Relaxed point defects in LaCuOSe (P4/nmm)

Each is one defect in a periodic cell, named by the atoms that it adds and removes. Nearby atoms may have rearranged, and its site needn't be the most stable one. Unless it was free, the lattice is the bulk crystal's, which may come from another functional.

One O vacancy (Cu16La16O15Se16, charge +2), loosely relaxed in r2SCAN:
63
Lattice="-8.1143 -8.1143 0 8.1143 -8.1143 0 0 -8.1143 8.8152" pbc="T T T"
O 1.133 -13.304 0
O 3.047 -7.099 0
O -1.02 -15.214 0.051
O -1.003 -7.099 0.051
La -3.055 -11.151 1.219
La 1.033 -11.162 1.217
La 5.055 -11.162 1.217
La 1.048 -7.1 1.245
La 5.037 -7.1 1.249
La 1.031 -3.037 1.216
La 0.846 -15.217 1.377
La -2.879 -7.1 1.371
Se -1.034 -17.249 2.947
Se -5.072 -13.157 2.936
Se 3.048 -13.236 2.891
Se 3.042 -9.158 2.937
Se -5.072 -9.079 2.886
Se -0.998 -9.134 2.948
Se -1.032 -13.181 2.95
Se -1 -5.063 2.951
Cu -1.007 -19.271 4.42
Cu -3.056 -17.224 4.416
Cu 1.035 -17.234 4.372
Cu -1.056 -15.214 4.431
Cu 3.052 -15.222 4.445
Cu -3.054 -13.211 4.428
Cu 1.042 -13.192 4.376
Cu 5.046 -13.198 4.384
Cu -1.008 -11.16 4.42
Cu 3.051 -11.205 4.407
Cu -5.068 -11.113 4.391
Cu -3.062 -9.111 4.374
Cu 1.024 -9.105 4.408
Cu -0.963 -7.096 4.433
Cu 3.045 -7.095 4.38
Cu 1.023 -5.094 4.424
Se 1.018 -19.251 5.864
Se -3.092 -15.217 5.924
Se 0.991 -15.215 5.87
Se 5.105 -15.215 5.878
Se 1.016 -11.173 5.864
Se 5.086 -11.175 5.868
Se -3.033 -11.136 5.862
Se 1.072 -7.106 5.924
La -5.067 -17.402 7.435
La -5.067 -13.03 7.436
La -1.002 -21.321 7.592
La -1.016 -17.223 7.6
La 3.049 -17.207 7.564
La -1.015 -13.207 7.598
La 3.049 -13.223 7.557
La -1.001 -9.11 7.597
O -3.036 -21.295 8.81
O -1.009 -19.274 8.812
O 3.048 -19.266 8.765
O 1.012 -17.249 8.812
O 5.078 -17.247 8.812
O -6.98 -17.129 8.813
O -3.159 -17.126 8.813
O -3.159 -13.303 8.812
O 1.013 -13.18 8.811
O -1.011 -11.158 8.812
O 3.049 -11.166 8.765

One O vacancy (Cu16La16O15Se16, charge +1, atomic moments summing to 0.4 μB), relaxed in r2SCAN:
63
Lattice="-8.1143 -8.1143 0 8.1143 -8.1143 0 0 -8.1143 8.8152" pbc="T T T"
O -1.014 -15.214 0.016
O -7.038 -9.071 0
O 1.017 -9.129 -0.001
O -1.006 -7.1 0.025
La -3.045 -11.156 1.227
La 1.022 -11.162 1.225
La 5.068 -11.161 1.226
La 1.034 -7.101 1.245
La 5.058 -7.101 1.242
La 1.022 -3.041 1.225
La 0.923 -15.214 1.304
La -2.943 -7.1 1.313
Se -1.025 -17.237 2.941
Se -5.073 -13.171 2.943
Se -1.028 -13.19 2.946
Se 3.039 -13.218 2.891
Se -5.076 -9.093 2.884
Se -1.019 -9.137 2.94
Se 3.041 -9.147 2.939
Se -1.013 -5.066 2.945
Cu -1 -19.266 4.415
Cu -3.052 -17.217 4.411
Cu 1.034 -17.238 4.376
Cu -1.057 -15.212 4.439
Cu 3.05 -15.219 4.429
Cu -3.051 -13.216 4.433
Cu 1.034 -13.182 4.381
Cu 5.039 -13.191 4.385
Cu -1.005 -11.165 4.422
Cu 3.051 -11.201 4.414
Cu -5.066 -11.114 4.39
Cu -3.075 -9.123 4.381
Cu 1.011 -9.104 4.391
Cu -0.965 -7.101 4.417
Cu 3.048 -7.098 4.397
Cu 1.013 -5.095 4.419
Se 1.026 -19.26 5.87
Se -3.075 -15.22 5.93
Se 1.003 -15.213 5.868
Se 5.094 -15.215 5.871
Se 1.022 -11.158 5.872
Se 5.085 -11.161 5.87
Se -3.038 -11.149 5.869
Se 1.055 -7.108 5.918
La -5.061 -17.34 7.506
La -5.062 -13.09 7.504
La -1.004 -21.306 7.585
La -1.01 -17.237 7.589
La 3.05 -17.227 7.567
La -1.01 -13.192 7.587
La 3.05 -13.203 7.568
La -1.004 -9.124 7.586
O 1.076 -21.359 8.814
O -1.008 -19.273 8.814
O 3.049 -19.267 8.794
O -3.099 -17.185 8.812
O 5.076 -17.245 8.811
O 3.048 -15.215 8.814
O -3.099 -13.246 8.81
O 1.017 -13.186 8.813
O 5.077 -13.185 8.811
O -1.009 -11.159 8.814
O 3.049 -11.164 8.795

One Se vacancy (Cu16La16O16Se15, charge +2), loosely relaxed in r2SCAN:
63
Lattice="-8.1143 -8.1143 0 8.1143 -8.1143 0 0 -8.1143 8.8152" pbc="T T T"
O -1.015 -15.214 0.049
O -3.05 -13.174 0.021
O 1.012 -13.187 0.044
O -5.061 -11.162 0.022
O -1.026 -11.153 0.019
O 3.053 -11.15 0.021
O -7.101 -9.126 0.046
O -3.041 -9.139 0.019
O 5.064 -9.14 0.02
O -5.071 -7.1 0.047
O -3.04 -5.06 0.018
O -1.025 -3.047 0.02
La 1.01 -11.123 1.199
La -3.009 -7.1 1.199
La 1.013 -7.098 1.17
La 5.03 -7.1 1.205
La 1.012 -3.076 1.203
La 1.01 -15.214 1.29
La -3.043 -11.154 1.277
La 5.071 -11.16 1.278
Se -5.103 -13.217 2.897
Se -0.987 -9.101 2.904
Se 3.007 -9.099 2.909
Se -0.986 -5.107 2.891
Se -1.013 -17.235 3.036
Se -1.012 -13.194 3.026
Se 3.027 -13.2 3.027
Se -5.087 -9.109 3.037
Cu 1.011 -17.769 4.173
Cu -1.552 -15.211 4.175
Cu 3.583 -15.208 4.181
Cu 1.009 -12.643 4.155
Cu -5.033 -15.212 4.438
Cu -7.108 -13.169 4.409
Cu -3.166 -13.186 4.41
Cu 5.186 -13.173 4.389
Cu -5.067 -11.281 4.423
Cu 7.101 -11.291 4.428
Cu -1.018 -11.036 4.431
Cu 3.047 -11.043 4.432
Cu -2.93 -9.137 4.407
Cu 1.005 -9.148 4.431
Cu 4.949 -9.137 4.422
Cu -1.033 -7.101 4.436
Se -3.043 -11.159 5.87
Se 5.075 -11.163 5.871
Se 1.025 -7.095 5.875
Se 1.016 -19.29 5.968
Se -3.052 -15.213 5.983
Se 5.097 -15.207 5.977
Se 1.015 -11.144 5.971
La -0.998 -21.316 7.618
La -1.069 -17.297 7.577
La 3.098 -17.295 7.571
La -5.088 -17.228 7.617
La -5.087 -13.202 7.617
La -1.069 -13.131 7.572
La 3.096 -13.132 7.575
La -0.995 -9.112 7.618
O 1.014 -17.225 8.714
O -0.994 -15.213 8.713
O 3.026 -15.214 8.713
O 1.012 -13.202 8.712

One Se vacancy (Cu16La16O16Se15, charge -2), loosely relaxed in r2SCAN:
63
Lattice="-8.1143 -8.1143 0 8.1143 -8.1143 0 0 -8.1143 8.8152" pbc="T T T"
La 1.008 -11.153 1.202
La 5.068 -11.163 1.199
La -3.041 -11.146 1.198
La -3.079 -7.1 1.206
La 1.013 -7.101 1.182
La 5.101 -7.099 1.224
La 1.005 -3.045 1.201
La 1.012 -15.214 1.297
Se -1.101 -17.257 2.867
Se -5.111 -13.174 2.897
Se -1.092 -13.166 2.869
Se 3.09 -13.214 2.893
Se -5.025 -9.097 2.898
Se -1.002 -9.127 2.879
Se 3.009 -9.136 2.894
Se -1.01 -5.076 2.881
Cu 3.076 -11.18 4.344
Cu 7.086 -11.163 4.347
Cu -5.038 -11.133 4.343
Cu -0.939 -7.101 4.329
Cu 3.007 -7.098 4.326
Cu -3.035 -17.208 4.371
Cu -3.022 -13.208 4.361
Cu 5.038 -13.199 4.377
Cu -7.134 -13.103 4.393
Cu -1.018 -11.15 4.36
Cu 0.993 -9.222 4.389
Cu -3.065 -9.107 4.371
Cu -1.033 -15.237 4.681
Cu 3.079 -15.198 4.732
Cu 1.033 -16.39 5.244
Cu 1.01 -14.054 5.228
Se 1.02 -19.038 5.743
Se 1.026 -11.395 5.749
Se -3.037 -11.156 5.846
Se 5.078 -11.154 5.848
Se 1.022 -7.105 5.832
Se -3.213 -15.207 5.872
Se 5.267 -15.213 5.875
La -1.032 -17.203 7.52
La 3.074 -17.217 7.534
La -1.03 -13.225 7.513
La 3.072 -13.212 7.525
La -1.007 -21.296 7.567
La -5.081 -17.251 7.565
La -5.084 -13.179 7.567
La -1.003 -9.136 7.572
O -0.985 -23.328 8.81
O 1.007 -21.301 8.8
O -1.004 -19.255 8.76
O 3.031 -19.267 8.783
O -3.061 -17.232 8.757
O 1.015 -17.223 8.756
O 5.088 -17.243 8.776
O -5.11 -15.216 8.801
O -1.012 -15.213 8.775
O 3.054 -15.213 8.789
O -3.061 -13.195 8.757
O 1.015 -13.207 8.756
O 5.085 -13.184 8.775
O -1.007 -11.177 8.763
O 3.031 -11.165 8.783
O 1.012 -9.128 8.801

One Se vacancy (Cu16La16O16Se15, charge +1, atomic moments summing to 0.6 μB), loosely relaxed in r2SCAN:
63
Lattice="-8.1143 -8.1143 0 8.1143 -8.1143 0 0 -8.1143 8.8152" pbc="T T T"
O -3.037 -13.186 0.007
O -5.068 -11.152 0.011
O -1.019 -11.165 0.009
O 3.046 -11.165 0.01
O -3.051 -9.136 0.008
O 5.078 -9.131 0.007
O 7.095 -7.101 0
O -3.049 -5.067 0.005
O -1.018 -3.039 0.008
La 1.008 -15.216 1.237
La -3.044 -11.159 1.246
La 1.012 -11.15 1.224
La 5.07 -11.159 1.246
La -3.034 -7.101 1.217
La 1.012 -7.1 1.203
La 5.063 -7.102 1.231
La 1.013 -3.049 1.225
Se -5.091 -13.196 2.92
Se -1.006 -9.111 2.911
Se 3.016 -9.116 2.915
Se -1.009 -5.086 2.912
Se -1.003 -17.23 3.012
Se -1.002 -13.189 3.006
Se 3.019 -13.211 2.988
Se -5.094 -9.1 3.003
Cu -4.995 -15.213 4.421
Cu -3.097 -13.184 4.387
Cu 5.107 -13.181 4.37
Cu -7.115 -13.117 4.407
Cu -5.049 -11.199 4.404
Cu 7.093 -11.22 4.414
Cu -1.018 -11.089 4.412
Cu 3.057 -11.119 4.386
Cu 0.998 -9.195 4.408
Cu -2.998 -9.138 4.373
Cu 5.01 -9.142 4.376
Cu -1.077 -7.096 4.425
Cu 1.016 -16.993 4.46
Cu -0.802 -15.204 4.455
Cu 2.838 -15.204 4.459
Cu 1.018 -13.424 4.454
Se 1.022 -19.159 5.839
Se -2.939 -15.222 5.85
Se 4.976 -15.214 5.849
Se 1.024 -11.264 5.841
Se 1.023 -7.101 5.825
Se -3.037 -11.156 5.881
Se 5.067 -11.164 5.877
La -1.009 -21.303 7.581
La -1.044 -17.272 7.576
La 3.072 -17.274 7.579
La -5.073 -17.246 7.578
La -5.074 -13.185 7.576
La -1.042 -13.159 7.568
La 3.068 -13.157 7.582
La -1.009 -9.128 7.582
O 1.014 -21.298 8.812
O 1.012 -17.231 8.757
O -5.069 -15.215 8.808
O -0.997 -15.214 8.752
O 3.031 -15.216 8.758
O 1.009 -13.199 8.757
O 1.015 -9.132 8.811

One Se vacancy (Cu16La16O16Se15, charge -1, atomic moments summing to 0.5 μB), relaxed in r2SCAN:
63
Lattice="-8.1143 -8.1143 0 8.1143 -8.1143 0 0 -8.1143 8.8152" pbc="T T T"
La -3.041 -11.158 1.221
La 1.01 -11.155 1.216
La 5.07 -11.161 1.221
La -3.068 -7.101 1.211
La 1.013 -7.102 1.193
La 5.087 -7.101 1.219
La 1.008 -3.048 1.216
La 1.011 -15.217 1.271
Se -1.059 -17.24 2.919
Se -5.104 -13.179 2.909
Se -1.055 -13.186 2.916
Se 3.053 -13.219 2.93
Se -5.063 -9.088 2.938
Se -1.01 -9.124 2.897
Se 3.019 -9.126 2.91
Se -1.012 -5.08 2.897
Cu -3.046 -13.19 4.363
Cu 5.058 -13.185 4.371
Cu -7.131 -13.101 4.406
Cu 3.079 -11.166 4.362
Cu 7.077 -11.17 4.37
Cu -5.045 -11.143 4.365
Cu -1.02 -11.144 4.376
Cu 0.994 -9.222 4.398
Cu -3.052 -9.116 4.371
Cu 5.068 -9.102 4.376
Cu -0.981 -7.102 4.373
Cu 3.055 -7.091 4.371
Cu -1.042 -15.216 4.53
Cu 3.089 -15.206 4.568
Cu 1.024 -16.44 5.027
Cu 1.021 -13.998 5.025
Se 1.015 -19.058 5.763
Se 1.029 -11.373 5.766
Se 1.026 -7.106 5.832
Se -3.124 -15.205 5.89
Se 5.181 -15.21 5.886
Se -3.038 -11.154 5.856
Se 5.073 -11.154 5.862
La -1.03 -17.234 7.536
La 3.069 -17.24 7.537
La -1.033 -13.198 7.532
La 3.062 -13.193 7.54
La -1.007 -21.295 7.567
La -5.081 -17.252 7.565
La -5.082 -13.179 7.565
La -1.005 -9.136 7.568
O -0.995 -23.33 8.803
O 1.011 -21.297 8.801
O -1.009 -19.265 8.789
O 3.036 -19.269 8.798
O -3.057 -17.245 8.782
O 1.015 -17.229 8.758
O 5.083 -17.247 8.785
O -5.093 -15.216 8.795
O -1.007 -15.216 8.76
O 3.042 -15.217 8.768
O -3.057 -13.187 8.78
O 1.01 -13.204 8.759
O 5.081 -13.184 8.784
O -1.011 -11.169 8.788
O 3.036 -11.163 8.799
O 1.012 -9.136 8.8

One La vacancy (Cu16La15O16Se16, charge -3), loosely relaxed in r2SCAN:
63
Lattice="-8.1143 -8.1143 0 8.1143 -8.1143 0 0 -8.1143 8.8152" pbc="T T T"
O -3.064 -13.164 0.03
O -5.047 -11.178 0.035
O -1.033 -11.135 0.03
O 3.066 -11.132 0.034
O -3.018 -9.151 0.03
O 1.016 -9.128 0.024
O 5.05 -9.149 0.03
O -1.012 -7.101 0.027
O 3.046 -7.101 0.026
O -3.017 -5.05 0.032
O 1.015 -5.07 0.023
O -1.033 -3.063 0.031
La 1.012 -11.248 1.226
La -3.133 -7.102 1.224
La 1.015 -7.098 1.244
La 5.159 -7.099 1.23
La 1.014 -2.955 1.227
La -3.042 -11.159 1.26
La 5.069 -11.158 1.26
Se -1.018 -17.242 2.91
Se -5.085 -13.192 2.945
Se -1.022 -13.187 2.912
Se 3.043 -13.187 2.907
Se -5.076 -9.136 2.912
Se -1.014 -5.079 2.949
Se -1.016 -9.126 2.959
Se 3.027 -9.12 2.952
Cu 1.008 -17.197 4.367
Cu -5.024 -15.211 4.432
Cu -0.957 -15.213 4.387
Cu 3.001 -15.216 4.381
Cu -7.106 -13.152 4.405
Cu 1.01 -13.218 4.363
Cu -3.026 -13.146 4.368
Cu 5.045 -13.145 4.369
Cu -1.047 -11.195 4.396
Cu 3.101 -11.194 4.38
Cu -5.017 -11.132 4.394
Cu 7.077 -11.121 4.386
Cu -3.086 -9.175 4.379
Cu 1.007 -9.153 4.427
Cu 5.096 -9.175 4.367
Cu -1.03 -7.104 4.439
Se 1.025 -19.226 5.845
Se -2.984 -15.217 5.842
Se 5.029 -15.213 5.84
Se 1.03 -11.202 5.843
Se 1.023 -15.21 5.905
Se -3.037 -11.166 5.929
Se 5.083 -11.154 5.922
Se 1.028 -7.092 5.858
La -0.971 -21.34 7.625
La -1.018 -17.252 7.617
La 3.057 -17.253 7.616
La -5.107 -17.202 7.623
La -5.104 -13.225 7.627
La -1.02 -13.179 7.618
La 3.056 -13.175 7.621
La -0.972 -9.086 7.62
O 1.018 -21.119 8.656
O -4.89 -15.215 8.659
O 6.921 -15.215 8.661
O 1.016 -9.309 8.657

One interstitial O atom (Cu16La16O17Se16, charge -2), loosely relaxed in r2SCAN:
65
Lattice="-8.1143 -8.1143 0 8.1143 -8.1143 0 0 -8.1143 8.8152" pbc="T T T"
O 1.043 -13.165 0.025
O -1.015 -11.155 0.023
O -7.071 -9.152 0.025
O -3.07 -9.151 0.025
O -3.069 -5.051 0.025
O -1.01 -3.046 0.023
La -3.077 -11.172 1.23
La 1.033 -11.143 1.227
La 5.042 -11.142 1.222
La 1.009 -7.1 1.172
La 5.07 -7.101 1.172
La 1.04 -3.058 1.236
La 1.153 -15.217 1.291
La -3.182 -7.102 1.289
O 3.04 -15.217 2.421
Se -5.075 -13.356 2.847
Se 3.037 -8.966 2.84
Se -1.043 -17.243 2.901
Se -1.039 -13.177 2.904
Se -1.01 -9.129 2.902
Se -1.017 -5.068 2.909
Se 3.026 -12.563 3.174
Se -5.085 -9.748 3.185
Cu 0.955 -17.272 4.367
Cu -3.053 -17.191 4.372
Cu -1.014 -15.208 4.388
Cu 3.118 -15.117 4.372
Cu -3.051 -13.252 4.378
Cu 0.963 -13.157 4.375
Cu 5.084 -13.165 4.373
Cu -1.013 -11.148 4.391
Cu 7.1 -11.149 4.39
Cu -3.022 -9.131 4.363
Cu 1.01 -9.081 4.362
Cu -0.971 -7.104 4.388
Cu 1.004 -5.139 4.366
Cu -5.047 -15.223 4.485
Cu -5.078 -11.652 4.606
Cu 3.041 -10.668 4.605
Se 1.054 -15.216 5.786
Se 5.088 -15.214 5.822
Se 0.957 -19.342 5.913
Se -2.996 -15.222 5.89
Se -2.989 -11.213 5.909
Se 0.966 -11.095 5.913
Se 5.123 -11.104 5.911
Se 1.007 -7.109 5.886
La 3.048 -17.247 7.5
La 3.043 -13.179 7.508
La -0.983 -21.302 7.617
La -5.068 -17.259 7.557
La -1.035 -17.24 7.612
La -5.068 -13.172 7.556
La -1.036 -13.191 7.608
La -0.981 -9.129 7.617
O -5.065 -15.215 8.573
O 3.044 -15.214 8.711
O 3.04 -19.231 8.768
O 1.031 -17.241 8.765
O 5.054 -17.244 8.767
O -0.981 -15.214 8.761
O 7.069 -15.215 8.768
O 1.027 -13.187 8.769
O 5.052 -13.185 8.77
O 3.04 -11.195 8.773

One interstitial Se atom (Cu16La16O16Se17, charge -2), loosely relaxed in r2SCAN:
65
Lattice="-8.1143 -8.1143 0 8.1143 -8.1143 0 0 -8.1143 8.8152" pbc="T T T"
O 1.019 -9.23 0.168
O -1.109 -7.103 0.16
O 3.153 -7.102 0.183
O 1.019 -4.97 0.17
La 1.02 -15.216 1.1
La 1.009 -11.203 1.234
La 5.07 -11.165 1.168
La -3.042 -11.143 1.168
La -3.086 -7.104 1.225
La 1.021 -7.098 1.206
La 5.119 -7.101 1.247
La 1.011 -3.001 1.233
Se -1.191 -17.435 2.814
Se -1.195 -13.003 2.81
Se 3.211 -13.03 2.799
Se -4.908 -9.293 2.811
Se -5.09 -13.187 2.944
Se -1.008 -9.108 2.933
Se 3.02 -9.129 2.947
Se -1.014 -5.102 2.934
Se 0.984 -15.23 3.978
Cu 0.991 -17.626 4.174
Cu -1.382 -15.152 4.231
Cu 3.387 -15.203 4.185
Cu 1.006 -12.832 4.172
Cu -5.041 -15.215 4.397
Cu 5.092 -13.174 4.394
Cu -3.093 -13.141 4.395
Cu -5.054 -11.175 4.418
Cu 7.099 -11.225 4.397
Cu -1.015 -11.101 4.394
Cu 3.072 -11.143 4.406
Cu -3.013 -9.122 4.391
Cu 0.998 -9.144 4.404
Cu 5.041 -9.116 4.383
Cu -1.037 -7.106 4.422
Cu 0.999 -5.051 4.39
Se 1.023 -19.26 5.902
Se -3.036 -15.214 5.907
Se 5.051 -15.215 5.901
Se 1.027 -11.181 5.888
Se 5.083 -11.16 5.894
Se -3.03 -11.145 5.901
Se 1.02 -7.098 5.855
Se 1.033 -15.223 6.866
La -1.029 -21.287 7.538
La -5.053 -17.266 7.529
La -5.053 -13.171 7.535
La -1.024 -9.143 7.54
La -0.982 -17.222 7.623
La 3.03 -17.22 7.633
La -0.982 -13.21 7.627
La 3.03 -13.209 7.634
O 1.014 -21.288 8.728
O -5.053 -15.219 8.722
O 7.092 -15.215 8.737
O 1.016 -9.145 8.728
O -1.002 -19.279 8.761
O 3.035 -19.285 8.766
O -3.051 -17.235 8.751
O 5.086 -17.233 8.771
O -3.05 -13.196 8.757
O 5.086 -13.194 8.775
O -1.002 -11.151 8.763
O 3.038 -11.145 8.768

One interstitial Se atom (Cu16La16O16Se17, charge -1, atomic moments summing to 0.7 μB), loosely relaxed in r2SCAN:
65
Lattice="-8.1143 -8.1143 0 8.1143 -8.1143 0 0 -8.1143 8.8152" pbc="T T T"
O 1.018 -9.183 0.122
O -1.062 -7.1 0.12
O 3.103 -7.102 0.128
O 1.017 -5.018 0.123
La 1.016 -15.215 1.177
La 1.012 -11.174 1.217
La 5.07 -11.163 1.184
La -3.042 -11.149 1.184
La -3.059 -7.1 1.212
La 5.086 -7.102 1.228
La 1.014 -3.028 1.217
La 1.019 -7.101 1.259
Se -1.166 -17.4 2.816
Se 3.173 -13.055 2.811
Se -1.158 -13.035 2.812
Se -4.934 -9.262 2.814
Se -5.081 -13.189 2.94
Se -1.012 -9.111 2.929
Se 3.019 -9.131 2.94
Se -1.019 -5.091 2.932
Cu 1.007 -17.666 4.091
Cu -1.439 -15.2 4.111
Cu 3.444 -15.207 4.112
Cu 1.008 -12.771 4.099
Se 0.983 -15.223 4.241
Cu -5.036 -15.217 4.406
Cu 5.091 -13.162 4.393
Cu -3.079 -13.15 4.395
Cu -5.04 -11.179 4.413
Cu 7.092 -11.215 4.407
Cu -1.021 -11.102 4.4
Cu 3.073 -11.138 4.415
Cu -3.013 -9.136 4.393
Cu 0.995 -9.149 4.408
Cu 5.027 -9.141 4.384
Cu -1.04 -7.102 4.426
Cu 1.002 -5.047 4.387
Se 1.026 -19.255 5.897
Se -3.021 -15.215 5.901
Se 5.05 -15.212 5.899
Se 1.025 -11.179 5.898
Se 5.08 -11.157 5.896
Se -3.03 -11.148 5.897
Se 1.02 -7.096 5.853
Se 1.035 -15.211 6.762
La -1.018 -21.304 7.554
La -5.069 -17.244 7.551
La -1.002 -17.24 7.615
La 3.053 -17.247 7.621
La -5.07 -13.185 7.552
La -1.005 -13.19 7.615
La 3.053 -13.184 7.622
La -1.01 -9.126 7.556
O 1.011 -21.302 8.765
O -1.003 -19.279 8.768
O 3.037 -19.286 8.775
O -3.05 -17.235 8.763
O 5.085 -17.236 8.778
O -5.07 -15.215 8.767
O 7.103 -15.215 8.774
O -3.051 -13.194 8.764
O 5.083 -13.194 8.781
O -1.003 -11.152 8.77
O 3.039 -11.144 8.775
O 1.014 -9.128 8.768

One interstitial La atom (Cu16La17O16Se16, charge +3), loosely relaxed in r2SCAN:
65
Lattice="-8.1143 -8.1143 0 8.1143 -8.1143 0 0 -8.1143 8.8152" pbc="T T T"
O -3.021 -13.171 0.003
O -1.023 -11.176 0.01
O 3.06 -11.179 0.012
O -5.054 -11.14 0.01
O -3.055 -9.141 0.018
O 5.094 -9.147 0.003
O -3.055 -5.063 0.018
O -1.022 -3.028 0.009
O 1.02 -9.159 0.098
O -1.039 -7.101 0.101
O 3.076 -7.102 0.094
O 1.02 -5.044 0.097
La 1.018 -15.216 0.848
La 5.08 -7.102 1.15
La -3.04 -11.158 1.23
La 1.017 -11.163 1.166
La 5.076 -11.161 1.231
La -3.04 -7.102 1.182
La 1.018 -3.041 1.166
La 1.019 -7.102 1.282
Se -5.067 -13.178 2.917
Se -1.032 -9.132 2.921
Se 3.049 -9.137 2.915
Se -1.025 -5.068 2.922
Se -1.015 -17.242 2.988
Se -1.013 -13.191 2.99
Se 3.003 -13.212 3.014
Se -5.109 -9.101 3.005
La 0.963 -15.216 3.989
Cu 1.007 -18.159 4.076
Cu -1.98 -15.217 4.052
Cu 3.909 -15.213 4.11
Cu 1.004 -12.262 4.073
Cu -4.844 -15.217 4.364
Cu -3.143 -13.071 4.41
Cu 5.167 -13.096 4.412
Cu -7.102 -13.011 4.365
Cu -4.992 -11.269 4.443
Cu 7.012 -11.273 4.445
Cu -1.106 -11.032 4.446
Cu 1.008 -9.269 4.361
Cu -2.955 -9.216 4.42
Cu 4.974 -9.245 4.415
Cu -1.135 -7.1 4.401
Cu 3.118 -11.031 4.45
Se 1.054 -7.092 5.725
Se -3.045 -11.157 5.928
Se 5.072 -11.162 5.928
Se 5.122 -15.213 6.045
Se 1.019 -11.117 6.049
Se 1.02 -19.299 6.058
Se -3.048 -15.216 6.069
Se 1.03 -15.215 6.604
La -1.035 -21.27 7.499
La -5.032 -17.268 7.509
La -5.032 -13.163 7.51
La -1.034 -9.16 7.499
La 3.063 -17.26 7.648
La 3.062 -13.173 7.647
La -1.018 -17.252 7.658
La -1.018 -13.179 7.657
O 1.018 -21.28 8.687
O -5.04 -15.216 8.703
O 7.088 -15.216 8.677
O 1.019 -9.152 8.686

One interstitial La atom (Cu16La17O16Se16, charge +2, atomic moments summing to 0.6 μB), loosely relaxed in r2SCAN:
65
Lattice="-8.1143 -8.1143 0 8.1143 -8.1143 0 0 -8.1143 8.8152" pbc="T T T"
O -3.021 -13.17 0.002
O -1.026 -11.173 0.008
O 3.06 -11.175 0.012
O -5.053 -11.139 0.012
O -3.057 -9.137 0.015
O 5.093 -9.143 0.002
O -3.058 -5.06 0.014
O -1.025 -3.026 0.01
O 1.019 -9.163 0.111
O -1.05 -7.098 0.113
O 3.089 -7.101 0.105
O 1.017 -5.037 0.112
La 1.017 -15.213 0.89
La -3.043 -11.154 1.235
La 1.015 -11.167 1.177
La 5.072 -11.159 1.236
La -3.052 -7.097 1.193
La 5.088 -7.099 1.168
La 1.017 -3.033 1.179
La 1.02 -7.1 1.282
Se -5.073 -13.187 2.914
Se -1.03 -9.11 2.917
Se 3.037 -9.112 2.915
Se -1.021 -5.083 2.919
Se -1.041 -17.28 2.967
Se 3.032 -13.166 2.973
Se -1.037 -13.149 2.961
Se -5.078 -9.151 2.978
Cu 1.001 -18.074 4.092
Cu -1.905 -15.219 4.08
La 0.978 -15.218 4.065
Cu 3.848 -15.212 4.105
Cu 0.998 -12.353 4.085
Cu -4.819 -15.2 4.364
Cu -3.123 -13.074 4.374
Cu 5.151 -13.103 4.385
Cu -7.104 -13.026 4.374
Cu -5.009 -11.268 4.434
Cu 7.03 -11.276 4.433
Cu -1.088 -11.023 4.424
Cu 3.103 -11.047 4.403
Cu 1.002 -9.318 4.36
Cu -2.963 -9.201 4.413
Cu 4.972 -9.241 4.39
Cu -1.113 -7.099 4.412
Se 1.061 -7.107 5.725
Se -3.04 -11.161 5.913
Se 5.069 -11.161 5.91
Se 1.018 -19.302 6.036
Se 5.116 -15.211 6.022
Se 1.023 -11.131 6.035
Se -3.049 -15.214 6.063
Se 1.022 -15.217 6.656
La -1.028 -21.273 7.503
La -5.04 -17.269 7.512
La -5.044 -13.162 7.515
La -1.028 -9.156 7.503
La 3.058 -17.257 7.646
La -1.015 -17.25 7.655
La -1.015 -13.176 7.654
La 3.056 -13.173 7.65
O 1.015 -21.286 8.703
O -5.05 -15.215 8.713
O 7.094 -15.214 8.692
O 1.017 -9.142 8.701

One interstitial Cu atom (Cu17La16O16Se16, charge +1), loosely relaxed in r2SCAN:
65
Lattice="-8.1143 -8.1143 0 8.1143 -8.1143 0 0 -8.1143 8.8152" pbc="T T T"
O -3.061 -13.161 0
O -1.032 -11.136 0
O -1.036 -7.076 0.002
O -3.073 -5.039 0.008
O -1.041 -3.006 0.007
La 0.98 -15.177 1.116
La -3.048 -11.142 1.212
La 0.998 -11.128 1.215
La 5.04 -11.122 1.227
La -3.041 -7.076 1.18
La 1.003 -7.084 1.214
La 5.045 -7.079 1.211
La 0.996 -3.039 1.172
Se -5.093 -13.174 2.89
Se -1.05 -13.155 2.907
Se -1.028 -9.101 2.899
Se 3.03 -9.108 2.909
Se -1.014 -5.068 2.892
Se -1.036 -17.211 2.986
Se 3.005 -13.148 2.953
Se -5.119 -9.094 3.006
Cu 0.92 -18.032 4.124
Cu 1.416 -15.721 4.058
Cu 3.715 -15.1 4.155
Cu -5.066 -15.195 4.387
Cu -1.032 -15.154 4.396
Cu -3.069 -13.185 4.372
Cu 0.962 -13.223 4.373
Cu 5.141 -13.074 4.371
Cu -5.062 -11.298 4.442
Cu 6.998 -11.278 4.435
Cu -1.017 -11.132 4.378
Cu 3.027 -11.091 4.412
Cu -2.945 -9.122 4.406
Cu 1 -9.119 4.38
Cu 5.006 -9.094 4.411
Cu -1.005 -7.081 4.39
Cu 1.003 -5.05 4.377
Se -3.054 -15.178 5.874
Se -3.06 -11.128 5.86
Se 0.991 -11.149 5.851
Se 5.042 -11.125 5.898
Se 1.024 -7.09 5.853
Se 0.999 -19.346 6.005
Se 5.144 -15.188 5.97
Se 0.916 -15.094 6.146
La -5.086 -17.223 7.549
La -1.037 -21.277 7.574
La -1.04 -17.22 7.585
La 3.036 -17.225 7.582
La -5.068 -13.173 7.567
La 3.034 -13.155 7.581
La -1.057 -13.139 7.589
La -1.02 -9.12 7.563
O 1.002 -21.267 8.786
O -5.08 -19.241 8.806
O 3.031 -19.248 8.811
O -3.068 -17.226 8.807
O 0.999 -17.228 8.805
O 5.055 -17.224 8.808
O -5.079 -15.2 8.785
O 3.034 -15.195 8.806
O 7.073 -15.2 8.786
O 0.996 -13.156 8.812
O 1.005 -9.115 8.78
